Relaxed structures from a DFT study of F on O's site next to F on O's site in Al2O3 (R-3c)

They can include metastable forms and reference structures, such as a clean host or a free molecule. Learned potentials proposed many of the starting structures, and made any amorphous part.

A periodic cell (Al76F2O112, charge +2), relaxed in HSE06:
190
Lattice="4.7529 10.9763 -4.3267 7.1293 -9.6043 -4.3267 -11.8822 -1.372 -4.3267" pbc="T T T"
O -0.727 -1.486 -11.898
O 1.65 0.112 -11.895
O -0.928 1.37 -11.892
Al 0 -0.007 -11.049
Al 0 -2.739 -10.57
Al -2.382 1.369 -10.564
Al 2.378 1.369 -10.566
O -1.629 -5.342 -9.721
O -3.824 -4.132 -9.749
O 0.919 -4.108 -9.729
O 3.114 -2.869 -9.723
O -1.652 -2.848 -9.736
O -4.026 -1.263 -9.737
O 0.729 -1.26 -9.733
O 5.486 -1.265 -9.736
O -1.455 0.003 -9.73
O 3.302 -0.002 -9.735
O -4.031 1.259 -9.733
O 0.727 1.262 -9.731
O 5.48 1.259 -9.736
O -1.651 2.856 -9.732
O 3.102 2.856 -9.732
O -3.834 4.114 -9.73
O 0.919 4.117 -9.735
O -1.65 5.374 -9.732
Al -4.749 -5.491 -8.892
Al 0.016 -5.478 -8.877
Al -2.377 -1.367 -8.892
Al 2.379 -1.372 -8.9
Al 7.13 -1.342 -8.902
Al -4.757 2.741 -8.899
Al -0.001 2.744 -8.896
Al 4.749 2.74 -8.895
Al -2.376 6.859 -8.894
Al -2.372 -4.103 -8.4
Al 2.366 -4.104 -8.411
Al -4.752 0 -8.414
Al -0.004 -0.001 -8.41
Al 4.752 -0.004 -8.416
Al 9.512 0.002 -8.415
Al -2.38 4.114 -8.412
Al 2.379 4.119 -8.418
Al -4.751 8.228 -8.406
Al -4.748 -8.239 -8.329
O -0.922 -9.599 -7.578
O -3.099 -8.342 -7.567
O -5.48 -6.75 -7.574
O -0.728 -6.746 -7.578
O -3.296 -5.497 -7.588
O 1.466 -5.487 -7.57
O 4.079 -4.267 -7.581
O -5.481 -4.237 -7.583
O -0.723 -4.225 -7.564
O 6.421 -2.659 -7.582
O -3.108 -2.63 -7.573
O 1.654 -2.636 -7.566
O -5.679 -1.374 -7.576
O -0.923 -1.367 -7.567
O 3.839 -1.386 -7.578
O 8.586 -1.379 -7.583
O -3.108 -0.108 -7.568
O 1.65 -0.118 -7.575
O 6.402 -0.123 -7.573
O -5.495 1.481 -7.574
O -0.726 1.489 -7.558
O 4.023 1.483 -7.57
O 8.775 1.482 -7.572
O -3.302 2.745 -7.565
O 6.203 2.739 -7.568
O 1.455 2.75 -7.565
O -5.491 3.999 -7.571
O -0.725 4.004 -7.562
O 4.018 4.003 -7.559
O 8.774 4.005 -7.575
O -7.862 5.592 -7.571
O -3.1 5.593 -7.556
O 1.653 5.601 -7.573
O -5.676 6.859 -7.568
O -0.921 6.86 -7.569
O -3.103 8.117 -7.568
Al 2.372 1.366 -6.771
Al 0.005 5.492 -6.775
Al -7.137 -6.861 -6.722
Al -2.37 -6.856 -6.724
Al 2.355 -6.871 -6.727
Al -4.754 -2.746 -6.734
Al -0.004 -2.738 -6.727
Al 4.771 -2.747 -6.74
Al 9.512 -2.722 -6.727
Al -7.143 1.355 -6.738
Al -2.383 1.372 -6.734
Al 7.128 1.366 -6.73
Al -4.763 5.49 -6.737
Al 4.756 5.496 -6.739
Al -2.376 9.606 -6.735
Al 2.372 -9.601 -6.254
Al 2.382 -1.394 -6.262
Al 7.142 -1.376 -6.252
Al -4.78 2.729 -6.266
Al 0.005 2.741 -6.253
Al 4.756 2.738 -6.25
Al 2.389 6.895 -6.282
Al -4.754 -5.486 -6.246
Al -0.003 -5.482 -6.24
Al 4.635 -5.481 -6.167
Al -7.131 -1.38 -6.248
Al -2.38 -1.365 -6.249
Al -9.458 2.825 -6.174
Al -2.374 6.862 -6.25
Al 7.129 6.859 -6.238
O 3.101 -8.109 -5.416
O 0.909 -6.864 -5.407
O 5.652 -6.834 -5.408
O -1.652 -5.598 -5.41
O 3.049 -5.597 -5.388
O 7.866 -5.631 -5.447
O -8.775 -4.008 -5.405
O -4.026 -4.003 -5.413
O 0.722 -3.999 -5.403
O 5.496 -4.044 -5.439
O 3.31 -2.767 -5.418
O -6.208 -2.747 -5.411
O -1.456 -2.732 -5.408
O -8.779 -1.487 -5.409
O -4.029 -1.477 -5.412
O 0.735 -1.481 -5.407
O 5.494 -1.511 -5.417
O -6.415 0.117 -5.415
O -1.649 0.13 -5.402
O 3.13 0.088 -5.432
O -8.623 1.372 -5.436
O -3.831 1.39 -5.401
O 0.935 1.368 -5.396
O 5.671 1.364 -5.41
O -6.428 2.633 -5.42
O 3.087 2.627 -5.38
O -1.635 2.662 -5.378
O -4.07 4.223 -5.423
O 0.752 4.216 -5.373
O 5.463 4.225 -5.397
O -1.434 5.462 -5.379
O 3.312 5.529 -5.427
O 0.741 6.763 -5.427
O 5.483 6.75 -5.403
O 3.108 8.358 -5.414
O 0.924 9.615 -5.413
Al -2.47 4.118 -4.65
Al 2.442 4.184 -4.652
Al 4.734 -8.242 -4.551
Al -2.376 -4.108 -4.582
Al -9.498 -0.014 -4.551
Al -4.756 0.003 -4.573
Al -0.004 -0.007 -4.572
Al 4.787 -0.025 -4.574
Al 4.753 8.231 -4.563
Al 2.353 -4.101 -4.545
Al 2.424 1.253 -4.172
Al 0.074 5.569 -4.167
Al 2.358 -6.863 -4.071
Al 4.749 -2.753 -4.084
Al -4.755 -2.736 -4.092
Al -0.003 -2.738 -4.089
Al -7.129 1.375 -4.088
Al -2.376 1.375 -4.085
Al 4.766 5.499 -4.087
O -0.922 -4.108 -3.253
O -3.104 -2.846 -3.252
O 4.026 -1.265 -3.253
O -5.48 1.267 -3.254
O 4.006 1.254 -3.254
O 3.77 4.091 -3.254
O 1.644 -5.376 -3.234
O 3.832 -4.122 -3.249
O 1.647 -2.853 -3.243
O -5.481 -1.254 -3.249
O -0.729 -1.246 -3.246
O -3.298 0.014 -3.245
O 1.46 0 -3.245
O -0.721 1.286 -3.231
F 1.572 2.739 -3.233
O -3.057 2.894 -3.232
F -0.768 4.084 -3.239
O 1.654 5.324 -3.245
Al -2.386 -1.359 -2.407
Al 2.385 -1.381 -2.396
Al -0.048 2.642 -2.24
Al -0.001 -0.045 -1.916
O 0.927 -1.381 -1.079
O -1.649 -0.101 -1.081
O 0.717 1.459 -1.06

A periodic cell (Al76F2O112), relaxed in HSE06:
190
Lattice="4.7529 10.9763 -4.3267 7.1293 -9.6043 -4.3267 -11.8822 -1.372 -4.3267" pbc="T T T"
O -0.725 -1.488 -11.901
O 1.643 0.089 -11.896
O -0.944 1.355 -11.899
Al -0.01 -0.004 -11.058
Al 0.003 -2.745 -10.564
Al -2.384 1.369 -10.575
Al 2.359 1.357 -10.582
O -1.661 -2.84 -9.755
O 3.128 -2.799 -9.763
O -1.651 -5.382 -9.706
O -3.834 -4.116 -9.725
O 0.965 -4.102 -9.699
O -4.026 -1.255 -9.735
O 0.723 -1.256 -9.732
O 5.489 -1.253 -9.739
O -1.463 0.003 -9.736
O 3.301 0.012 -9.74
O -4.029 1.259 -9.734
O 0.714 1.254 -9.721
O 5.476 1.267 -9.74
O 3.065 2.847 -9.718
O -1.661 2.855 -9.729
O -3.84 4.116 -9.732
O 0.86 4.127 -9.706
O -1.667 5.381 -9.731
Al -4.754 -5.498 -8.889
Al -2.378 -1.363 -8.892
Al 7.137 -1.374 -8.891
Al 2.372 -1.322 -8.893
Al -4.755 2.74 -8.892
Al -0.026 2.735 -8.875
Al 4.747 2.753 -8.899
Al -2.384 6.867 -8.898
Al -0.003 -5.444 -8.848
Al 2.518 -3.976 -8.489
Al -4.791 -8.25 -8.417
Al -2.411 -4.092 -8.403
Al -4.754 0.001 -8.414
Al -0.008 0.014 -8.412
Al 4.764 0.01 -8.416
Al 9.508 -0.004 -8.412
Al -2.383 4.118 -8.41
Al 2.375 4.112 -8.386
Al -4.754 8.227 -8.418
F -1.212 -7.17 -7.711
O -0.928 -9.628 -7.591
O -5.502 -6.75 -7.569
O -3.335 -5.491 -7.557
O -5.494 -4.219 -7.565
O 4.139 -4.168 -7.612
O -0.826 -4.055 -7.571
O -3.134 -2.604 -7.575
O 1.674 -2.603 -7.585
O 6.43 -2.62 -7.57
O -5.681 -1.368 -7.574
O 3.845 -1.355 -7.572
O 8.593 -1.372 -7.571
O -0.93 -1.331 -7.565
O -3.113 -0.098 -7.567
O 1.649 -0.097 -7.576
O 6.407 -0.108 -7.575
O -5.481 1.484 -7.58
O -0.735 1.491 -7.565
O 4.026 1.489 -7.575
O 8.771 1.474 -7.573
O -3.303 2.749 -7.568
O 1.447 2.747 -7.563
O 6.206 2.743 -7.564
O -5.484 4.005 -7.568
O -0.737 4.006 -7.564
O 4.025 4.008 -7.575
O 8.773 3.991 -7.556
O -7.847 5.593 -7.556
O -3.102 5.608 -7.577
O 1.649 5.599 -7.576
O -5.673 6.856 -7.569
O -0.916 6.862 -7.576
O -3.098 8.122 -7.582
O -3.213 -8.41 -7.53
F 2.065 -5.284 -7.437
Al -7.134 1.369 -6.758
Al -4.747 5.486 -6.756
Al -7.144 -6.865 -6.728
Al -2.569 -6.908 -6.654
Al 2.4 -6.906 -6.679
Al -4.764 -2.729 -6.73
Al 0 -2.702 -6.739
Al 4.789 -2.719 -6.726
Al 9.512 -2.743 -6.72
Al -2.382 1.378 -6.725
Al 2.379 1.376 -6.729
Al 7.128 1.371 -6.729
Al 0.002 5.487 -6.728
Al 4.752 5.49 -6.729
Al -2.382 9.605 -6.738
Al -0.036 -5.463 -6.294
Al -7.138 -1.375 -6.256
Al 2.39 -1.371 -6.253
Al 4.756 2.742 -6.251
Al -2.35 6.871 -6.265
Al 2.378 6.861 -6.255
Al 7.124 6.861 -6.253
Al 2.376 -9.626 -6.248
Al -4.799 -5.458 -6.248
Al 4.77 -5.482 -6.247
Al -2.381 -1.365 -6.249
Al 7.144 -1.366 -6.249
Al -9.5 2.738 -6.244
Al 0.002 2.746 -6.241
Al -4.757 2.753 -6.244
O -8.593 1.318 -5.472
O 3.104 -8.143 -5.404
O 0.941 -6.854 -5.394
O 5.675 -6.869 -5.404
O -1.683 -5.627 -5.444
O 7.863 -5.612 -5.398
O -8.785 -4.007 -5.41
O -4.032 -3.997 -5.408
O 0.735 -4.003 -5.438
O 5.493 -4 -5.403
O 3.307 -2.75 -5.416
O -6.212 -2.741 -5.411
O -1.461 -2.723 -5.386
O -8.785 -1.493 -5.415
O -4.027 -1.48 -5.405
O 0.733 -1.478 -5.417
O 5.489 -1.48 -5.41
O -6.389 0.099 -5.416
O -1.653 0.118 -5.403
O 3.106 0.112 -5.413
O -3.832 1.384 -5.401
O 0.922 1.371 -5.409
O 5.673 1.371 -5.411
O -6.417 2.618 -5.423
O -1.642 2.633 -5.404
O 3.106 2.633 -5.413
O 0.735 4.23 -5.408
O 5.479 4.229 -5.409
O -3.994 4.255 -5.425
O -1.437 5.494 -5.42
O 3.297 5.49 -5.411
O 0.736 6.749 -5.409
O 5.477 6.75 -5.406
O 3.108 8.338 -5.409
O 0.924 9.596 -5.41
O 3.154 -5.621 -5.346
Al 4.747 -8.246 -4.563
Al -2.378 -4.116 -4.58
Al 2.38 -4.124 -4.573
Al -9.521 -0.011 -4.572
Al -4.738 -0.002 -4.568
Al 0 0 -4.568
Al 4.754 0 -4.571
Al -2.346 4.118 -4.565
Al 2.38 4.115 -4.564
Al 4.752 8.232 -4.562
Al 2.377 -6.858 -4.06
Al -4.751 -2.742 -4.087
Al -0.003 -2.746 -4.096
Al 4.748 -2.748 -4.086
Al -7.104 1.332 -4.14
Al -2.368 1.373 -4.08
Al 2.375 1.369 -4.088
Al 0.013 5.492 -4.082
Al 4.751 5.489 -4.088
O -0.921 -4.126 -3.26
O 1.645 -2.858 -3.255
O 4.021 -1.264 -3.251
O 1.457 -0.004 -3.25
O 4.028 1.252 -3.261
O 1.649 2.855 -3.254
O 3.83 4.119 -3.254
O 1.645 -5.372 -3.237
O 3.828 -4.112 -3.236
O -3.105 -2.859 -3.244
O -5.48 -1.261 -3.244
O -0.724 -1.263 -3.245
O -3.296 -0.003 -3.245
O -5.48 1.258 -3.246
O -0.722 1.254 -3.245
O -3.077 2.848 -3.227
O -0.895 4.109 -3.243
O 1.657 5.378 -3.236
Al -2.372 -1.377 -2.405
Al 2.372 -1.376 -2.409
Al 0.011 2.734 -2.403
Al -0.002 -0.009 -1.927
O 0.919 -1.379 -1.085
O -1.651 -0.119 -1.084
O 0.719 1.47 -1.087

A periodic cell (Al76F2O112, charge -2), relaxed in HSE06:
190
Lattice="4.7529 10.9763 -4.3267 7.1293 -9.6043 -4.3267 -11.8822 -1.372 -4.3267" pbc="T T T"
O -0.728 -1.497 -11.897
O 1.637 0.077 -11.884
O -0.948 1.343 -11.899
Al -0.008 -0.012 -11.054
Al 0.018 -2.755 -10.564
Al -2.378 1.366 -10.582
Al 2.351 1.358 -10.55
O 3.127 -2.777 -9.758
O -4.018 1.256 -9.759
O -3.823 4.11 -9.755
O -1.654 -5.374 -9.724
O -3.831 -4.112 -9.734
O 0.992 -4.12 -9.706
O -1.636 -2.859 -9.733
O -4.017 -1.263 -9.741
O 0.718 -1.26 -9.733
O 5.489 -1.253 -9.732
O -1.468 -0.01 -9.734
O 3.296 0 -9.721
O 0.699 1.24 -9.713
O 5.466 1.251 -9.705
O -1.647 2.85 -9.74
O 0.901 4.108 -9.732
O -1.643 5.376 -9.75
O 3.036 2.764 -9.578
Al 0.069 -5.582 -9.039
Al -4.75 -5.492 -8.891
Al -2.376 -1.382 -8.882
Al 7.133 -1.367 -8.892
Al 2.367 -1.324 -8.889
Al -4.749 2.73 -8.873
Al -0.008 2.741 -8.885
Al 4.737 2.753 -8.886
Al -2.368 6.867 -8.915
Al 2.477 -3.996 -8.48
Al -4.784 -8.256 -8.414
Al -2.367 -4.13 -8.395
Al -4.753 -0.004 -8.419
Al -0.014 0.005 -8.404
Al 4.758 0.008 -8.408
Al 9.51 -0.007 -8.415
Al -2.374 4.12 -8.426
Al 2.371 4.115 -8.414
Al -4.749 8.245 -8.419
Al -0.315 -7.815 -7.891
O -5.498 -6.755 -7.579
O -3.337 -5.48 -7.57
O -5.497 -4.227 -7.578
O 4.098 -4.205 -7.614
O -3.114 -2.629 -7.575
O 6.418 -2.621 -7.571
O 1.651 -2.543 -7.6
O -5.674 -1.403 -7.623
O -0.926 -1.359 -7.56
O 3.845 -1.358 -7.563
O 8.596 -1.373 -7.567
O -3.104 -0.116 -7.573
O 1.647 -0.072 -7.573
O 6.411 -0.112 -7.571
O -5.455 1.467 -7.634
O -0.74 1.486 -7.564
O 8.769 1.471 -7.584
O -3.28 2.745 -7.58
O 6.208 2.756 -7.592
O -0.735 4.014 -7.57
O 4.028 4.01 -7.565
O 8.777 3.991 -7.574
O -5.431 4.056 -7.648
O -7.835 5.584 -7.551
O -3.071 5.648 -7.631
O 1.642 5.602 -7.565
O -5.667 6.865 -7.574
O -0.904 6.873 -7.58
O -3.096 8.137 -7.584
O -0.968 -9.602 -7.526
O -3.229 -8.436 -7.523
O -0.781 -4.158 -7.52
O 4.042 1.475 -7.536
O 1.428 2.758 -7.542
F 1.769 -4.88 -7.113
Al 2.387 -6.902 -6.809
Al -4.702 5.505 -6.797
Al -7.137 -6.864 -6.739
Al -2.42 -6.93 -6.749
Al -4.762 -2.741 -6.739
Al -0.001 -2.731 -6.704
Al 4.77 -2.736 -6.731
Al 9.513 -2.746 -6.717
Al -7.097 1.343 -6.678
Al -2.389 1.372 -6.727
Al 2.379 1.389 -6.727
Al 7.128 1.38 -6.736
Al 0.006 5.496 -6.731
Al 4.751 5.492 -6.729
Al -2.391 9.625 -6.738
Al -0.119 -5.522 -6.397
Al 2.348 -9.617 -6.253
Al -4.753 -5.488 -6.256
Al -7.132 -1.37 -6.264
Al 2.376 -1.361 -6.258
Al -2.349 6.886 -6.27
Al 7.13 6.858 -6.266
Al 4.774 -5.502 -6.241
Al -2.399 -1.363 -6.234
Al 7.137 -1.369 -6.248
Al -9.492 2.734 -6.244
Al 0.003 2.748 -6.244
Al 4.755 2.746 -6.247
Al -4.721 2.798 -6.174
Al 2.383 6.865 -6.249
O -6.46 2.725 -5.773
O -3.845 4.38 -5.577
O 0.897 -6.845 -5.482
O -6.374 0.06 -5.525
O 3.093 -8.131 -5.414
O 5.693 -6.873 -5.39
O -1.672 -5.598 -5.375
O 3.149 -5.627 -5.365
O 7.859 -5.604 -5.403
O -8.78 -4 -5.418
O -4.029 -4.001 -5.411
O 0.65 -3.975 -5.351
O 5.485 -4.005 -5.412
O -6.213 -2.753 -5.43
O 3.287 -2.757 -5.426
O -1.486 -2.708 -5.376
O -8.784 -1.479 -5.408
O -4.047 -1.475 -5.405
O 0.729 -1.465 -5.408
O 5.476 -1.49 -5.42
O -1.646 0.114 -5.4
O 3.101 0.109 -5.407
O -3.817 1.358 -5.413
O 0.92 1.375 -5.399
O 5.678 1.365 -5.429
O -1.634 2.634 -5.404
O 3.098 2.63 -5.418
O 0.738 4.234 -5.404
O 5.484 4.229 -5.419
O -1.411 5.518 -5.419
O 3.299 5.494 -5.409
O 0.746 6.762 -5.402
O 5.48 6.754 -5.422
O 3.105 8.346 -5.398
O 0.918 9.603 -5.408
O -8.591 1.423 -5.337
Al 4.738 -8.243 -4.57
Al -2.379 -4.111 -4.565
Al 2.337 -4.13 -4.6
Al -4.872 0.038 -4.571
Al 0.002 0.002 -4.562
Al 4.754 0.001 -4.573
Al -2.32 4.134 -4.575
Al 2.387 4.116 -4.562
Al 4.758 8.224 -4.565
Al -9.483 0.024 -4.541
F -4.978 3.158 -4.176
Al 2.384 -6.855 -4.117
Al 4.74 -2.753 -4.091
Al -4.749 -2.727 -4.099
Al -0.014 -2.749 -4.077
Al -2.374 1.358 -4.08
Al 2.378 1.372 -4.084
Al 0.027 5.502 -4.085
Al 4.765 5.459 -4.076
O 1.641 -5.381 -3.26
O 4.016 -1.267 -3.255
O 4.013 1.256 -3.258
O 3.789 4.092 -3.296
O -0.937 -4.106 -3.219
O 3.824 -4.116 -3.249
O 1.646 -2.852 -3.243
O -3.11 -2.85 -3.238
O -5.499 -1.287 -3.241
O -0.732 -1.258 -3.235
O -3.321 0.007 -3.238
O 1.457 -0.007 -3.246
O -5.594 1.169 -3.167
O -0.715 1.25 -3.242
O -2.968 2.835 -3.17
O 1.645 2.846 -3.24
O -0.876 4.131 -3.243
O 1.654 5.387 -3.238
Al -2.39 -1.361 -2.408
Al 2.375 -1.374 -2.404
Al 0.013 2.738 -2.399
Al 0.005 -0.002 -1.921
O 0.917 -1.377 -1.082
O -1.651 -0.115 -1.083
O 0.736 1.472 -1.084

A periodic cell (Al76F2O112, charge +2), relaxed in DD-r2SCAN (32.2% exact exchange):
190
Lattice="4.7188 10.8976 -4.2966 7.0782 -9.5354 -4.2966 -11.797 -1.3622 -4.2966" pbc="T T T"
O -0.721 -1.476 -11.815
O 1.638 0.109 -11.813
O -0.919 1.359 -11.811
Al 0.001 -0.008 -10.972
Al 0.001 -2.721 -10.498
Al -2.364 1.358 -10.493
Al 2.362 1.358 -10.494
O -1.616 -5.307 -9.654
O -3.796 -4.104 -9.682
O 0.913 -4.08 -9.662
O -1.639 -2.829 -9.668
O 3.093 -2.849 -9.656
O -3.995 -1.257 -9.669
O 0.725 -1.253 -9.665
O 5.448 -1.259 -9.669
O -1.444 0.001 -9.663
O 3.278 -0.004 -9.668
O -4.001 1.249 -9.666
O 5.442 1.249 -9.668
O 0.723 1.252 -9.664
O -1.637 2.833 -9.665
O 3.081 2.833 -9.664
O -3.807 4.083 -9.663
O 0.913 4.086 -9.668
O -1.636 5.334 -9.665
Al -4.713 -5.453 -8.829
Al 0.017 -5.44 -8.815
Al -2.359 -1.359 -8.83
Al 2.362 -1.364 -8.838
Al 7.08 -1.335 -8.839
Al -4.722 2.72 -8.837
Al 0 2.723 -8.834
Al 4.716 2.719 -8.833
Al -2.358 6.808 -8.832
Al 2.35 -4.077 -8.354
Al -4.718 -0.002 -8.356
Al -0.002 -0.002 -8.353
Al 4.719 -0.005 -8.359
Al 9.445 0 -8.357
Al -2.362 4.082 -8.355
Al 2.363 4.088 -8.361
Al -4.714 -8.182 -8.276
Al -2.354 -4.075 -8.343
Al -4.716 8.167 -8.349
O -0.914 -9.532 -7.525
O -3.076 -8.283 -7.515
O -5.44 -6.704 -7.522
O -0.722 -6.7 -7.526
O -3.271 -5.46 -7.535
O 1.457 -5.449 -7.518
O -5.441 -4.207 -7.53
O -0.718 -4.196 -7.511
O 4.051 -4.237 -7.529
O -3.085 -2.613 -7.52
O 1.643 -2.62 -7.514
O 6.375 -2.642 -7.529
O -5.637 -1.366 -7.523
O -0.915 -1.359 -7.515
O 3.813 -1.377 -7.525
O 8.526 -1.371 -7.531
O -3.085 -0.108 -7.516
O 1.639 -0.117 -7.523
O 6.357 -0.123 -7.52
O -5.454 1.468 -7.522
O -0.72 1.476 -7.506
O 3.995 1.47 -7.517
O 8.713 1.469 -7.52
O -3.276 2.724 -7.513
O 1.446 2.729 -7.512
O 6.16 2.718 -7.515
O -5.452 3.969 -7.519
O -0.719 3.974 -7.51
O 3.99 3.973 -7.507
O 8.712 3.976 -7.523
O -7.805 5.549 -7.519
O -3.077 5.551 -7.504
O 1.641 5.558 -7.519
O -5.634 6.808 -7.516
O -0.913 6.809 -7.516
O -3.08 8.058 -7.516
Al -7.084 -6.814 -6.675
Al -2.352 -6.809 -6.677
Al 2.34 -6.823 -6.68
Al -4.719 -2.728 -6.686
Al -0.003 -2.72 -6.68
Al 4.737 -2.728 -6.692
Al 9.445 -2.705 -6.679
Al -7.09 1.344 -6.691
Al -2.365 1.361 -6.687
Al 2.357 1.354 -6.722
Al 7.078 1.355 -6.683
Al -4.728 5.449 -6.689
Al 0.005 5.451 -6.725
Al 4.723 5.455 -6.691
Al -2.358 9.535 -6.687
Al 2.356 -9.534 -6.211
Al -4.719 -5.448 -6.204
Al -0.002 -5.445 -6.197
Al -7.078 -1.372 -6.205
Al -2.362 -1.357 -6.207
Al 2.366 -1.385 -6.219
Al 7.091 -1.367 -6.209
Al -4.745 2.708 -6.224
Al 0.006 2.719 -6.211
Al 4.722 2.717 -6.208
Al -2.356 6.811 -6.207
Al 2.372 6.843 -6.238
Al 7.079 6.808 -6.196
Al 4.605 -5.443 -6.126
Al -9.389 2.802 -6.133
O 3.08 -8.053 -5.379
O 0.903 -6.816 -5.37
O 5.613 -6.787 -5.372
O -1.639 -5.559 -5.373
O 3.03 -5.558 -5.351
O 7.81 -5.59 -5.411
O -8.711 -3.982 -5.368
O -3.996 -3.977 -5.376
O 0.718 -3.973 -5.366
O 5.458 -4.017 -5.401
O -6.163 -2.729 -5.373
O -1.446 -2.714 -5.371
O 3.286 -2.748 -5.381
O -8.714 -1.477 -5.371
O -3.999 -1.468 -5.374
O 0.731 -1.471 -5.37
O 5.455 -1.5 -5.379
O -6.368 0.114 -5.378
O -1.636 0.126 -5.365
O 3.107 0.086 -5.394
O -8.561 1.36 -5.399
O -3.803 1.378 -5.364
O 0.928 1.357 -5.358
O 5.631 1.353 -5.373
O -6.381 2.613 -5.383
O -4.039 4.19 -5.385
O 5.425 4.193 -5.36
O 3.288 5.486 -5.389
O 0.736 6.712 -5.388
O 5.445 6.701 -5.366
O 3.087 8.295 -5.377
O 0.918 9.544 -5.375
O -1.622 2.641 -5.341
O 3.065 2.607 -5.342
O 0.746 4.182 -5.334
O -1.424 5.421 -5.341
Al -2.45 4.086 -4.616
Al 2.423 4.151 -4.617
Al 4.701 -8.184 -4.52
Al -2.358 -4.081 -4.55
Al 2.337 -4.074 -4.513
Al -9.429 -0.015 -4.519
Al -4.721 0.002 -4.541
Al -0.003 -0.008 -4.539
Al 4.752 -0.026 -4.541
Al 4.72 8.171 -4.531
Al -4.72 -2.718 -4.065
Al -0.002 -2.72 -4.061
Al 4.716 -2.734 -4.057
Al 2.406 1.245 -4.142
Al -7.077 1.364 -4.06
Al -2.358 1.363 -4.058
Al 0.072 5.525 -4.137
Al 4.732 5.457 -4.06
Al 2.342 -6.816 -4.044
O 1.633 -5.339 -3.212
O -0.913 -4.08 -3.23
O 3.807 -4.094 -3.227
O -3.082 -2.827 -3.229
O 1.636 -2.834 -3.221
O 3.998 -1.258 -3.231
O -5.441 -1.247 -3.227
O -0.723 -1.239 -3.224
O -3.272 0.013 -3.223
O 1.451 -0.001 -3.222
O 3.977 1.244 -3.232
O -5.439 1.257 -3.232
O -0.714 1.276 -3.21
F 1.563 2.72 -3.212
O -3.034 2.871 -3.209
F -0.762 4.053 -3.217
O 3.744 4.06 -3.232
O 1.641 5.284 -3.222
Al -2.367 -1.351 -2.39
Al 2.369 -1.373 -2.379
Al -0.045 2.624 -2.229
Al 0 -0.045 -1.904
O 0.92 -1.373 -1.072
O -1.635 -0.101 -1.075
O 0.714 1.448 -1.056
